Relaxed structures: bilayer PdPS

The layers stand free in vacuum.

One layer alone (4 P, 4 Pd and 4 S atoms), relaxed in r2SCAN+rVV10:
12
Lattice="5.6721 0 0 0 5.6976 0 0 0 25.92" pbc="T T F"
S 2.063 0.253 14.25
S 3.609 3.102 14.25
Pd 4.262 0.904 14.822
Pd 1.41 3.753 14.822
P 0.745 1.595 15.214
P 4.928 4.444 15.214
P 0.745 1.254 17.406
P 4.928 4.103 17.406
Pd 4.262 1.945 17.797
Pd 1.411 4.793 17.797
S 2.063 2.595 18.37
S 3.609 5.444 18.37
